Relaxed structures: MgSe/GaAs0.25Sb0.75 on InP(110)

Each layer is strained to the substrate's lattice, and an alloy is one quasirandom cell.

A superlattice of the two layers (As8Ga32Mg32Sb24Se32), relaxed in r2SCAN:
128
Lattice="8.3226 0 0 0 11.77 0 0 0 34.0687" pbc="T T T"
Se 2.083 10.144 1.033
Se 2.083 4.278 1.111
Se 6.238 4.27 1.069
Mg 4.158 5.775 1.135
Se 6.24 10.143 1.122
Mg 0.001 5.756 1.165
Mg 0.002 11.613 1.159
Mg 4.159 11.614 1.203
Mg 2.079 2.771 3.207
Mg 6.241 2.782 3.186
Mg 6.241 8.645 3.215
Mg 2.079 8.656 3.158
Se 4.162 1.309 3.287
Se 8.319 1.304 3.256
Se 0.001 7.183 3.277
Se 4.157 7.181 3.265
Se 2.078 4.231 5.317
Se 6.241 4.235 5.303
Se 2.078 10.112 5.285
Se 6.241 10.12 5.311
Mg 0 11.604 5.348
Mg 0.001 5.715 5.363
Mg 4.157 5.716 5.356
Mg 4.157 11.598 5.363
Mg 2.078 2.779 7.427
Mg 6.24 2.776 7.41
Se 4.156 7.182 7.45
Mg 2.078 8.673 7.414
Mg 6.24 8.663 7.417
Se 0 1.291 7.451
Se 4.157 1.294 7.452
Se 0.001 7.184 7.451
Se 2.078 4.233 9.534
Se 6.24 4.239 9.511
Mg 0.001 5.721 9.55
Se 2.077 10.117 9.535
Se 6.241 10.128 9.512
Mg 4.157 5.723 9.554
Mg 0.001 11.609 9.561
Mg 4.156 11.604 9.551
Mg 2.078 2.765 11.631
Mg 6.241 2.777 11.607
Mg 2.078 8.663 11.647
Mg 6.241 8.666 11.605
Se 4.162 1.288 11.654
Se 8.318 1.283 11.681
Se 4.161 7.182 11.66
Se 8.319 7.181 11.651
Se 2.083 4.24 13.715
Se 6.237 4.253 13.691
Mg 0.012 5.711 13.747
Se 6.242 10.124 13.698
Mg 4.146 5.727 13.77
Se 2.079 10.105 13.763
Mg 0.013 11.593 13.798
Mg 4.146 11.588 13.752
Se 4.106 1.33 15.834
Mg 6.242 2.745 15.758
Se 0.058 7.206 15.845
Mg 6.247 8.619 15.771
Se 0.052 1.336 15.899
Mg 2.078 2.901 15.89
Se 4.106 7.199 15.895
Mg 2.075 8.796 15.973
Sb 6.26 4.446 17.929
Sb 6.265 10.398 17.881
Ga 4.077 0.029 17.987
As 2.054 4.482 17.954
Ga 0.089 5.92 18
Ga 4.063 5.871 18.045
As 2.053 10.443 18.021
Ga 0.076 0.11 18.114
Sb 4.131 1.625 20.049
Ga 2 3.146 20.018
Sb 0.05 7.568 20.047
As 0.062 1.62 20.075
Ga 6.354 3.018 20.112
Sb 4.106 7.561 20.055
Ga 6.237 9.026 20.074
Ga 2.08 9.207 20.15
Ga 0.109 0.215 22.14
Ga 4.047 0.148 22.213
Sb 2.066 4.549 22.246
Sb 6.263 4.555 22.243
Ga 0.021 6.112 22.211
Ga 4.147 6.082 22.202
Sb 6.253 10.494 22.235
As 2.063 10.501 22.263
Sb 0.051 1.613 24.393
Sb 4.111 1.618 24.391
Ga 6.248 3.093 24.412
Sb 4.116 7.549 24.386
Sb 0.049 7.551 24.387
Ga 6.256 9.029 24.419
Ga 2.068 9.192 24.407
Ga 2.075 3.221 24.508
Ga 4.062 0.123 26.53
Ga 0.107 6.032 26.523
Ga 4.054 6.005 26.532
Ga 0.098 0.199 26.613
As 2.064 4.57 26.563
Sb 6.259 4.56 26.572
As 2.063 10.498 26.553
Sb 6.257 10.494 26.575
As 0.072 1.629 28.635
Ga 2.004 3.153 28.604
Sb 4.122 1.625 28.659
Ga 6.353 3.005 28.697
Sb 0.057 7.547 28.661
Sb 4.103 7.542 28.65
Ga 6.239 8.988 28.694
Ga 2.082 9.182 28.673
Ga 0.106 0.256 30.7
Ga 4.053 0.172 30.83
Sb 2.06 4.561 30.842
Sb 6.264 4.563 30.829
Ga 0.009 6.135 30.847
Ga 4.152 6.089 30.806
As 2.06 10.523 30.777
Sb 6.26 10.525 30.817
Ga 2.069 9.04 32.783
Ga 6.245 3.015 32.94
Ga 6.253 8.985 32.941
Sb 0.017 1.5 33.008
Ga 2.079 3.044 32.983
Sb 4.142 7.49 33.006
Sb 4.146 1.507 33.072
Sb 0.022 7.485 33.06
